Relaxed crystal structures

Na2Ni(CN)4·3H2O (P-1), relaxed in r2SCAN:
{"group": "P-1", "cell": {"a": 7.256, "b": 8.8, "c": 15.057, "alpha": 89.34, "beta": 87.79, "gamma": 83.2}, "sites": [["Na", "1a", 0, 0, 0], ["Na", "1g", 0, 0.5, 0.5], ["Na", "2i", 0.2403, 0.0691, 0.1942], ["Na", "2i", 0.3193, 0.4225, 0.312], ["Na", "2i", 0.4505, 0.2591, 0.7575], ["Ni", "2i", 0.2449, 0.5119, 0.9878], ["Ni", "2i", 0.2482, 0.9898, 0.5175], ["C", "2i", 0.1898, 0.4666, 0.8737], ["C", "2i", 0.2111, 0.3174, 0.0239], ["C", "2i", 0.2159, 0.7943, 0.5516], ["C", "2i", 0.2365, 0.0442, 0.6347], ["C", "2i", 0.2738, 0.1868, 0.4836], ["C", "2i", 0.2686, 0.9326, 0.4006], ["C", "2i", 0.2777, 0.7094, 0.9565], ["C", "2i", 0.3022, 0.553, 0.1015], ["O", "2i", 0.0366, 0.892, 0.1458], ["O", "2i", 0.0602, 0.6097, 0.3554], ["O", "2i", 0.0659, 0.2808, 0.265], ["O", "2i", 0.4553, 0.4258, 0.6327], ["O", "2i", 0.4972, 0.2094, 0.2393], ["O", "2i", 0.4945, 0.9098, 0.1191], ["N", "2i", 0.1559, 0.4371, 0.8013], ["N", "2i", 0.1884, 0.1954, 0.0491], ["N", "2i", 0.192, 0.6714, 0.575], ["N", "2i", 0.2351, 0.0734, 0.71], ["N", "2i", 0.2848, 0.3125, 0.4612], ["N", "2i", 0.2996, 0.8358, 0.9396], ["N", "2i", 0.2868, 0.8947, 0.3267], ["N", "2i", 0.3377, 0.5811, 0.1738], ["H", "2i", 0.0057, 0.644, 0.7714], ["H", "2i", 0.0117, 0.7237, 0.6813], ["H", "2i", 0.0258, 0.3933, 0.6925], ["H", "2i", 0.0679, 0.1008, 0.8111], ["H", "2i", 0.0952, 0.7882, 0.1519], ["H", "2i", 0.1054, 0.7086, 0.3494], ["H", "2i", 0.3517, 0.5027, 0.6196], ["H", "2i", 0.4196, 0.0192, 0.9014], ["H", "2i", 0.4186, 0.8678, 0.7318], ["H", "2i", 0.4385, 0.7732, 0.8168], ["H", "2i", 0.4551, 0.8673, 0.065], ["H", "2i", 0.5217, 0.6281, 0.4228]]}

RbC4O4N3H2 (P21/c), relaxed in r2SCAN:
{"group": "P2_1/c", "cell": {"a": 8.224, "b": 10.322, "c": 7.931, "beta": 97.64}, "sites": [["Rb", "4e", 0.1595, 0.1568, 0.3885], ["C", "4e", 0.1756, 0.5094, 0.4312], ["C", "4e", 0.2254, 0.6426, 0.4828], ["C", "4e", 0.3541, 0.689, 0.5988], ["C", "4e", 0.4861, 0.6267, 0.7194], ["O", "4e", 0.068, 0.0127, 0.8137], ["O", "4e", 0.2528, 0.0854, 0.0196], ["O", "4e", 0.4092, 0.1965, 0.7], ["O", "4e", 0.4767, 0.5031, 0.7298], ["N", "4e", 0.1397, 0.7455, 0.4114], ["N", "4e", 0.2077, 0.6482, 0.977], ["N", "4e", 0.3367, 0.6818, 0.0886], ["H", "4e", 0.3479, 0.0515, 0.1082], ["H", "4e", 0.4067, 0.6103, 0.1565]]}

RbC4O4N3H2 (P-1), relaxed in r2SCAN:
{"group": "P-1", "cell": {"a": 4.854, "b": 9.983, "c": 10.034, "alpha": 80.19, "beta": 87.94, "gamma": 133.64}, "sites": [["Rb", "2i", 0.0685, 0.2209, 0.3708], ["C", "2i", 0.0032, 0.796, 0.0294], ["C", "2i", 0.1948, 0.8615, 0.2507], ["C", "2i", 0.1185, 0.6174, 0.165], ["C", "2i", 0.2113, 0.7196, 0.2691], ["O", "2i", -0.0819, 0.8302, 0.923], ["O", "2i", 0.2679, 0.9596, 0.3293], ["O", "2i", 0.1265, 0.4953, 0.1695], ["O", "2i", 0.4246, 0.7632, 0.4672], ["N", "2i", 0.097, 0.8912, 0.128], ["N", "2i", 0.0127, 0.661, 0.0525], ["N", "2i", 0.3385, 0.681, 0.3723], ["H", "2i", 0.0894, 0.9934, 0.1119], ["H", "2i", -0.0467, 0.5944, 0.9741]]}

Cd(C5H3O2N2)(N3) (P21/c), relaxed in r2SCAN:
{"group": "P2_1/c", "cell": {"a": 12.01, "b": 9.961, "c": 6.652, "beta": 100.16}, "sites": [["Cd", "4e", 0.0794, 0.1376, 0.1554], ["C", "4e", 0.1072, 0.6693, 0.7474], ["C", "4e", 0.227, 0.625, 0.7481], ["C", "4e", 0.3183, 0.7116, 0.8042], ["C", "4e", 0.3487, 0.041, 0.1906], ["C", "4e", 0.4392, 0.5461, 0.7493], ["O", "4e", 0.0281, 0.587, 0.6834], ["O", "4e", 0.094, 0.7142, 0.3092], ["N", "4e", 0.1517, 0.1919, 0.4951], ["N", "4e", 0.2142, 0.1149, 0.5992], ["N", "4e", 0.2431, 0.0007, 0.1897], ["N", "4e", 0.2748, 0.0411, 0.6957], ["N", "4e", 0.4245, 0.6725, 0.805], ["H", "4e", 0.3037, 0.6855, 0.3446], ["H", "4e", 0.3618, 0.1432, 0.1439], ["H", "4e", 0.4745, 0.0131, 0.7488]]}

Cd(C5H3O2N2)(N3) (P21/c), relaxed in r2SCAN:
{"group": "P2_1/n", "cell": {"a": 7.58, "b": 8.072, "c": 14.5, "beta": 99.39}, "sites": [["Cd", "4e", 0.0646, 0.945, 0.1212], ["C", "4e", 0.4731, 0.0327, 0.1715], ["C", "4e", 0.6565, 0.0469, 0.1718], ["C", "4e", 0.4646, 0.8088, 0.0741], ["C", "4e", 0.6476, 0.8217, 0.0758], ["C", "4e", 0.3766, 0.1487, 0.2287], ["O", "4e", 0.2129, 0.1289, 0.2282], ["O", "4e", 0.4766, 0.2561, 0.2727], ["N", "4e", 0.3785, 0.9154, 0.1212], ["N", "4e", 0.7424, 0.9428, 0.1234], ["N", "4e", -0.0006, 0.1795, 0.0245], ["N", "4e", 0.9374, 0.303, 0.0528], ["N", "4e", 0.8785, 0.4208, 0.0806], ["H", "4e", 0.3867, 0.7124, 0.0346], ["H", "4e", 0.7201, 0.7352, 0.0387], ["H", "4e", 0.7323, 0.144, 0.2116]]}

CsCO2N5 (C2/c), relaxed in r2SCAN:
{"group": "C2/c", "cell": {"a": 16.128, "b": 4.892, "c": 14.894, "beta": 105.41}, "sites": [["Cs", "8f", 0.1164, 0.0553, 0.3916], ["C", "8f", 0.1352, 0.3239, 0.1341], ["O", "8f", 0.1946, 0.0403, 0.7231], ["O", "8f", 0.245, 0.072, 0.107], ["N", "8f", 0.0355, 0.4104, 0.6388], ["N", "8f", 0.0691, 0.3326, 0.57], ["N", "8f", 0.0767, 0.3715, 0.1807], ["N", "8f", 0.1326, 0.501, 0.0655], ["N", "8f", 0.1953, 0.1044, 0.1564]]}
